Relaxed surfaces of NaSr2O5 (P21/c)

Miller indices refer to the conventional cell with roughly a = 17.0 Å, b = 3.7 Å, c = 7.3 Å, beta = 99.6°. A slab's termination, or an adsorbate's site, needn't be the most stable one. Unless it was free, the lattice is the bulk crystal's, which may come from another functional.

A (100) slab (4 Na, 20 O and 8 Sr atoms), relaxed in r2SCAN:
32
Lattice="3.6951 0 0 0 7.385 0 0 0 30.0863" pbc="T T F"
Na 0.096 1.214 7.708
Na 1.751 4.907 7.708
O 2.052 2.658 8.018
O 3.491 6.35 8.018
O 1.705 1.763 9.183
O 0.143 5.456 9.183
Sr 3.49 3.146 10.229
Sr 2.052 6.838 10.229
O 0.233 0.847 11.332
O 1.614 4.539 11.332
O 2.109 3.545 12.333
O 3.434 7.238 12.333
Sr 1.605 1.248 13.435
Sr 0.243 4.941 13.435
O 3.44 2.638 14.538
O 2.103 6.33 14.538
O 0.255 1.66 15.549
O 1.592 5.353 15.549
Sr 2.091 3.049 16.651
Sr 3.452 6.742 16.651
O 1.586 0.753 17.754
O 0.261 4.445 17.754
O 3.462 3.451 18.754
O 2.081 7.143 18.754
Sr 0.205 1.152 19.858
Sr 1.643 4.845 19.858
O 1.991 2.534 20.904
O 3.552 6.227 20.904
O 1.643 1.64 22.068
O 0.204 5.332 22.068
Na 3.599 3.084 22.379
Na 1.944 6.776 22.379

A (30-2) slab (16 Na, 80 O and 32 Sr atoms), relaxed in r2SCAN:
128
Lattice="3.6951 0 0 0 36.9629 0 0 0 27.6725" pbc="T T F"
O 1.761 13.961 7.564
O 0.087 32.442 7.564
Na 3.668 15.471 7.712
Na 1.874 33.952 7.712
O 2.269 10.271 8.011
O 3.274 28.753 8.011
O 1.73 6.575 8.252
O 0.118 25.057 8.252
O 2.067 3.001 8.365
O 3.476 21.482 8.365
Sr 3.556 12.411 8.547
O 0.12 17.771 8.542
Sr 1.987 30.892 8.547
O 1.728 36.252 8.542
Sr 0.415 8.683 8.808
Sr 1.433 27.165 8.808
Sr 3.582 4.983 9.032
O 1.922 14.46 8.984
Sr 1.96 23.464 9.032
O 3.621 32.942 8.984
Sr 0.21 1.359 9.183
Sr 1.638 19.84 9.183
O 1.71 10.804 9.301
O 0.137 29.285 9.301
O 2.236 7.061 9.581
O 3.307 25.543 9.581
O 1.748 3.319 9.797
Na 1.834 16.745 9.757
O 0.1 21.801 9.797
Na 0.014 35.226 9.757
O 3.538 18.26 9.944
O 2.004 36.741 9.944
O 0.196 12.327 11.04
O 1.651 30.809 11.04
Na 1.79 13.912 11.156
Na 0.058 32.394 11.156
O 3.535 8.716 11.294
O 2.008 27.198 11.294
O 0.391 4.998 11.548
O 1.456 23.479 11.548
O 3.539 1.292 11.739
O 2.003 19.774 11.739
Sr 2.113 10.774 11.836
Sr 3.43 29.255 11.836
O 1.634 16.093 11.929
O 0.213 34.574 11.929
Sr 1.704 7.111 12.097
Sr 0.143 25.593 12.097
Sr 2.227 3.394 12.292
O 3.499 12.946 12.35
Sr 3.316 21.875 12.292
O 2.044 31.428 12.35
Sr 0.127 18.179 12.464
Sr 1.72 36.66 12.464
O 0.309 9.188 12.632
O 1.539 27.669 12.632
O 3.537 5.513 12.841
O 2.006 23.994 12.841
O 0.393 1.792 13.037
O 1.454 20.274 13.037
Na 3.629 15.119 13.177
Na 1.913 33.6 13.177
O 1.923 16.626 13.302
O 3.62 35.108 13.302
O 1.773 10.758 14.37
O 0.075 29.24 14.37
Na 0.066 12.266 14.495
Na 1.782 30.747 14.495
O 2.241 7.111 14.636
O 3.302 25.592 14.636
O 1.689 3.39 14.832
O 0.158 21.872 14.832
O 3.386 18.197 15.041
O 2.156 36.678 15.041
Sr 3.568 9.205 15.208
Sr 1.975 27.687 15.208
O 0.196 14.438 15.323
O 1.651 32.919 15.323
Sr 0.379 5.509 15.38
Sr 1.468 23.99 15.38
Sr 3.552 1.792 15.575
Sr 1.991 20.273 15.575
O 2.061 11.292 15.744
O 3.482 29.773 15.744
Sr 1.582 16.61 15.836
Sr 0.266 35.092 15.836
O 1.692 7.611 15.934
O 0.156 26.092 15.934
O 2.239 3.905 16.124
O 3.304 22.386 16.124
O 1.687 0.187 16.379
O 0.16 18.668 16.379
Na 1.905 13.472 16.517
Na 3.637 31.954 16.517
O 3.499 15.057 16.632
O 2.044 33.539 16.632
O 0.157 9.125 17.728
O 1.691 27.606 17.728
O 3.596 5.584 17.876
Na 1.861 10.64 17.915
O 1.947 24.065 17.876
Na 3.681 29.121 17.915
O 0.388 1.842 18.091
O 1.459 20.323 18.091
O 1.985 16.581 18.371
O 3.558 35.062 18.371
Sr 2.057 7.544 18.49
Sr 3.486 26.026 18.49
Sr 1.735 3.92 18.641
Sr 0.113 22.401 18.641
O 1.773 12.924 18.688
O 0.075 31.406 18.688
Sr 2.263 0.22 18.864
Sr 3.28 18.701 18.864
O 3.575 9.613 19.131
Sr 0.139 14.974 19.126
O 1.968 28.095 19.131
Sr 1.708 33.455 19.126
O 0.22 5.902 19.307
O 1.628 24.384 19.307
O 3.578 2.328 19.421
O 1.965 20.809 19.421
O 1.426 17.113 19.661
O 0.421 35.594 19.661
Na 0.027 11.914 19.961
Na 1.821 30.395 19.961
O 1.935 13.424 20.109
O 3.608 31.905 20.109

A (20-1) slab (8 Na, 40 O and 16 Sr atoms), relaxed in r2SCAN:
64
Lattice="3.6951 0 0 0 20.352 0 0 0 27.3307" pbc="T T F"
O 0.016 9.813 7.538
O 3.676 13.323 8.061
Na 1.868 8.423 8.307
Sr 1.84 11.422 8.535
O 0.012 16.771 8.619
O 0.008 3.22 8.99
O 0 9.695 9.035
O 3.663 20.191 8.968
Sr 1.843 14.91 9.133
Na 1.845 4.632 9.327
O 0.006 13.09 9.539
Sr 1.835 18.418 9.627
Sr 1.864 1.573 9.822
O 3.655 16.621 10.108
O 1.669 6.846 10.197
O 3.646 3.509 10.475
O 0.057 20.185 10.466
O 2.12 10.649 11.033
Sr 0.256 8.946 11.325
Na 0.05 5.725 11.435
O 2.007 7.156 11.648
O 1.532 14.319 11.595
Sr 3.39 12.619 11.959
O 2.141 18.029 12.163
O 1.693 1.263 12.367
O 1.511 10.896 12.375
Na 3.625 2.725 12.57
Sr 0.291 16.301 12.556
O 2.142 14.604 12.928
Sr 3.52 19.968 13.008
O 0.182 4.791 13.531
O 1.617 18.31 13.535
O 2.03 1.567 13.8
O 3.464 8.401 13.796
Sr 1.673 6.743 14.322
O 0.294 12.107 14.403
Na 1.777 3.634 14.761
Sr 2.139 10.409 14.775
O 3.541 5.096 14.963
O 3.359 15.814 14.956
O 0.293 8.682 15.168
Sr 1.542 14.091 15.372
O 3.38 12.392 15.736
O 0.159 19.555 15.682
Na 1.897 0.634 15.895
Sr 2.104 17.765 16.006
O 0.273 16.061 16.297
O 1.798 2.85 16.856
O 1.905 6.525 16.865
O 3.517 19.865 17.134
O 1.807 10.09 17.223
Sr 0.016 4.786 17.509
Sr 3.683 8.292 17.704
O 1.853 13.621 17.792
Na 3.692 1.727 18.004
Sr 3.691 11.801 18.197
O 1.855 3.139 18.341
O 1.848 17.016 18.296
O 1.815 6.52 18.363
O 1.859 9.94 18.711
Sr 3.688 15.289 18.796
Na 0.02 18.287 19.024
O 1.828 13.388 19.27
O 1.864 16.897 19.793
